Relaxed structures from a DFT study of the aqueous cleavage of the Si-O bond of Si(OSiH3)2(OH)-OSiH3 (a cluster model of SiO2) by HCl; 3 further explicit waters, its parts already together

They can include metastable forms and fragments. Learned potentials proposed many of the starting structures.

The reactants' complex (1 Cl, 17 H, 7 O and 4 Si atoms, singlet), relaxed in B3LYP-D4 in a continuum of water:
29
pbc="F F F"
O -0.793 1.369 0.691
Si -0.946 -0.17 0.174
O -0.006 -0.39 -1.156
Si -0.205 -0.364 -2.81
O -0.5 -1.223 1.302
Si 0.388 -1.97 2.469
O -2.483 -0.404 -0.268
Si -3.822 -1.363 -0.355
Cl 1.197 1.706 2.96
O 2.758 -0.511 -0.492
O 2.696 1.884 0.39
O 0.812 2.889 -1.016
H -0.202 1.523 1.48
H 1.148 -0.286 -3.401
H -1.013 0.815 -3.197
H -0.886 -1.605 -3.242
H 0.099 -3.422 2.382
H -0.011 -1.468 3.802
H 1.832 -1.741 2.235
H -3.805 -2.107 -1.636
H -5.016 -0.49 -0.294
H -3.827 -2.316 0.78
H 2.261 1.837 1.306
H 1.814 -0.646 -0.719
H 2.951 -1.154 0.209
H 2.001 2.348 -0.217
H 2.772 0.909 0.053
H 0.077 2.496 -0.491
H 0.708 3.85 -0.939

The products' complex (1 Cl, 17 H, 7 O and 4 Si atoms, singlet), relaxed in B3LYP-D4 in a continuum of water:
29
pbc="F F F"
O -0.38 1.162 -1.761
Si 0.596 -0.121 -1.66
O 0.005 -1.253 -0.676
Si -0.349 -2.824 -0.301
O 2.039 0.396 -1.175
Si 3.587 0.108 -0.674
O -0.68 0.926 1.951
Si 0.512 -0.025 2.593
Cl 0.817 -0.985 -3.537
O -0.122 2.954 0.338
O -3.031 -0.03 0.929
O -2.939 0.768 -1.646
H -1.384 1.01 -1.771
H -0.588 -3.582 -1.551
H 0.792 -3.413 0.436
H -1.562 -2.832 0.543
H 3.648 -1.187 0.041
H 3.986 1.213 0.224
H 4.471 0.071 -1.862
H 1.767 0.111 1.818
H 0.039 -1.428 2.559
H 0.78 0.355 4.004
H -3.746 0.37 1.448
H -0.148 2.434 -0.497
H 0.788 3.283 0.406
H -0.43 1.725 1.401
H -2.196 0.314 1.331
H -3.045 0.451 -0.708
H -3.228 0.029 -2.204

An intermediate (1 Cl, 17 H, 7 O and 4 Si atoms, singlet), relaxed in B3LYP-D4 in a continuum of water:
29
pbc="F F F"
O 1.166 -1.24 0.942
Si -0.275 -1.379 0.135
O -1.665 -1.392 0.993
Si -3.096 -0.58 1.105
O -0.352 -1.416 -1.501
Si -0.461 -2.42 -2.808
O -0.29 0.475 -0.002
Si -0.26 1.357 -1.448
Cl -0.118 -3.694 0.256
O 2.34 2.778 1.775
O 3.085 0.65 0.264
O -0.056 1.703 2.118
H 1.555 -2.083 1.223
H -4.095 -1.511 1.674
H -3.533 -0.13 -0.239
H -2.949 0.596 1.994
H -1.652 -3.292 -2.707
H -0.598 -1.531 -3.986
H 0.764 -3.238 -2.95
H -1.5 1.119 -2.21
H 0.941 1.023 -2.236
H -0.2 2.766 -0.996
H 2.435 -0.049 0.507
H 2.319 3.563 1.206
H 2.685 2.046 1.2
H -0.206 1.027 0.927
H 3.952 0.279 0.489
H -0.75 2.372 2.227
H 0.814 2.199 2.048
